Relaxed surfaces of Sc2NiSi3 (Pmmn)

Miller indices refer to the conventional cell with roughly a = 3.9 Å, b = 3.8 Å, c = 12.8 Å. A slab's termination, or an adsorbate's site, needn't be the most stable one. Unless it was free, the lattice is the bulk crystal's, which may come from another functional.

A (001) slab (2 Ni, 4 Sc and 6 Si atoms), relaxed in r2SCAN:
12
Lattice="3.7317 0 0 0 3.8409 0 0 0 25.9933" pbc="T T F"
Sc 2.799 0.96 7.59
Si 0.933 2.881 8.018
Si 2.799 2.881 9.548
Sc 0.933 0.96 10.572
Ni 2.799 2.881 11.73
Si 2.799 0.96 12.958
Si 0.933 2.881 13.036
Ni 0.933 0.96 14.263
Sc 2.799 2.881 15.421
Si 0.933 0.96 16.446
Si 2.799 0.96 17.976
Sc 0.933 2.881 18.404

A (112) slab (10 Ni, 20 Sc and 30 Si atoms), relaxed in r2SCAN:
60
Lattice="5.3552 0 0 -0.1543 14.31 0 0 0 26.3504" pbc="T T F"
Si 1.151 7.534 7.519
Ni 5.183 3.55 7.721
Sc 3.78 8.098 7.841
Sc 2.461 4.683 8.093
Si 5.155 5.702 8.11
Si -0.119 12.535 8.138
Si 3.729 1.947 8.222
Si 1.346 1.975 8.247
Sc 1.063 10.135 8.586
Si 3.729 10.826 8.666
Sc 2.41 13.575 8.661
Ni 5.22 0.312 8.874
Ni 2.551 2.711 10.113
Si 3.887 6.55 10.059
Sc 1.176 7.148 10.266
Sc 5.238 3.765 10.353
Si 1.226 0.965 10.65
Si 2.477 11.566 10.599
Si 3.962 1.037 10.684
Si 2.569 4.746 10.838
Sc 3.837 9.165 11.049
Sc 5.137 12.561 11.028
Si 1.156 9.725 11.295
Ni 2.488 13.623 11.413
Ni 5.333 1.677 12.417
Si 1.263 5.629 12.597
Sc 3.953 6.139 12.788
Sc 2.669 2.764 12.907
Si 5.215 10.59 13.095
Si 1.361 0.018 13.186
Si 3.84 14.292 13.164
Si -0.014 3.72 13.256
Sc 2.532 11.546 13.443
Sc 1.248 8.171 13.562
Si 3.938 8.681 13.754
Ni -0.132 12.633 13.933
Ni 2.712 0.687 14.937
Si 4.045 4.585 15.056
Sc 0.063 1.749 15.323
Sc 1.364 5.145 15.302
Si 2.631 9.564 15.512
Si 1.238 13.273 15.666
Si 3.975 13.345 15.701
Si 2.724 2.744 15.751
Sc -0.037 10.545 15.997
Sc 4.025 7.162 16.084
Ni 2.65 11.599 16.238
Si 1.313 7.76 16.292
Ni -0.02 13.998 17.476
Sc 2.791 0.735 17.689
Si 1.472 3.484 17.684
Sc 4.138 4.175 17.764
Si 3.855 12.335 18.104
Si 1.472 12.363 18.128
Si 5.32 1.775 18.213
Si 0.046 8.608 18.24
Sc 2.74 9.627 18.257
Sc 1.421 6.212 18.509
Ni 0.018 10.76 18.63
Si 4.05 6.776 18.831

A (111) slab (16 Ni, 32 Sc and 48 Si atoms), relaxed in r2SCAN:
96
Lattice="10.7104 0 0 2.6004 13.5383 0 0 0 25.4072" pbc="T T F"
Si 1.45 0.547 7.662
Si 3.845 0.551 7.678
Si 10.716 10.414 8.025
Si 5.393 10.235 8.072
Si 6.665 5.32 8.363
Si 1.285 5.362 8.373
Sc 2.594 11.491 8.505
Sc 7.922 11.519 8.468
Ni 5.245 12.345 8.549
Sc 3.928 5.923 8.587
Sc 9.281 5.961 8.584
Ni 10.591 12.527 8.602
Si 9.254 8.795 8.935
Ni 5.337 1.463 9.029
Ni 10.685 1.472 9.04
Sc 6.596 8.034 8.987
Sc 11.922 8.115 8.968
Si 3.893 8.715 8.988
Sc 2.619 2.663 9.311
Si 5.326 3.654 9.302
Si 10.626 3.663 9.27
Sc 7.954 2.638 9.396
Si 1.386 -0.001 10.109
Si 6.72 0.051 10.104
Si 6.585 13.484 10.101
Si 11.965 13.527 10.078
Si 2.642 9.818 10.729
Si 7.995 9.84 10.71
Sc 5.307 10.838 10.9
Sc 10.667 10.896 10.906
Si 9.401 4.825 11.048
Si 4.05 4.811 11.065
Sc 1.341 5.424 11.141
Ni 8.01 11.995 11.148
Sc 6.699 5.443 11.158
Ni 2.666 11.978 11.157
Sc 4 7.527 11.596
Sc 9.353 7.567 11.568
Ni 2.715 0.991 11.684
Ni 8.078 1.019 11.694
Si 6.688 8.125 11.712
Si 12.028 8.126 11.715
Sc 5.402 2.151 11.842
Sc 10.753 2.161 11.826
Si 2.717 3.145 12.083
Si 8.083 3.167 12.104
Si 4 12.977 12.727
Si 6.708 13.02 12.719
Si 9.358 12.998 12.688
Si 12.065 13.041 12.68
Si 5.382 9.313 13.304
Si 10.748 9.335 13.325
Sc 2.712 10.319 13.582
Sc 8.063 10.329 13.565
Si 1.437 4.354 13.692
Si 6.777 4.355 13.696
Ni 5.387 11.461 13.713
Ni 10.75 11.489 13.723
Sc 4.112 4.913 13.84
Sc 9.466 4.953 13.812
Sc 6.766 7.037 14.25
Ni 5.455 0.485 14.259
Ni 10.799 0.502 14.25
Sc 1.414 7.056 14.266
Si 9.415 7.669 14.342
Si 4.064 7.655 14.36
Sc 2.798 1.584 14.502
Sc 8.158 1.642 14.508
Si 5.47 2.64 14.697
Si 10.823 2.662 14.678
Si 6.745 12.429 15.303
Si 4.1 12.491 15.33
Si 9.481 12.534 15.306
Si 12.079 12.481 15.299
Sc 5.511 9.842 16.011
Si 2.839 8.817 16.137
Si 8.139 8.826 16.105
Sc 10.846 9.817 16.097
Si 9.572 3.765 16.42
Sc 1.543 4.365 16.44
Sc 6.869 4.446 16.421
Ni 2.78 11.008 16.367
Ni 8.128 11.017 16.378
Si 4.211 3.685 16.472
Sc 4.184 6.519 16.823
Sc 9.538 6.557 16.821
Ni 5.475 13.491 16.805
Ni 8.22 0.135 16.858
Sc 5.543 0.961 16.939
Sc 10.871 0.989 16.902
Si 1.469 7.118 17.034
Si 6.8 7.16 17.044
Si 8.072 2.245 17.335
Si 2.749 2.066 17.382
Si 9.621 11.929 17.73
Si 12.016 11.933 17.745
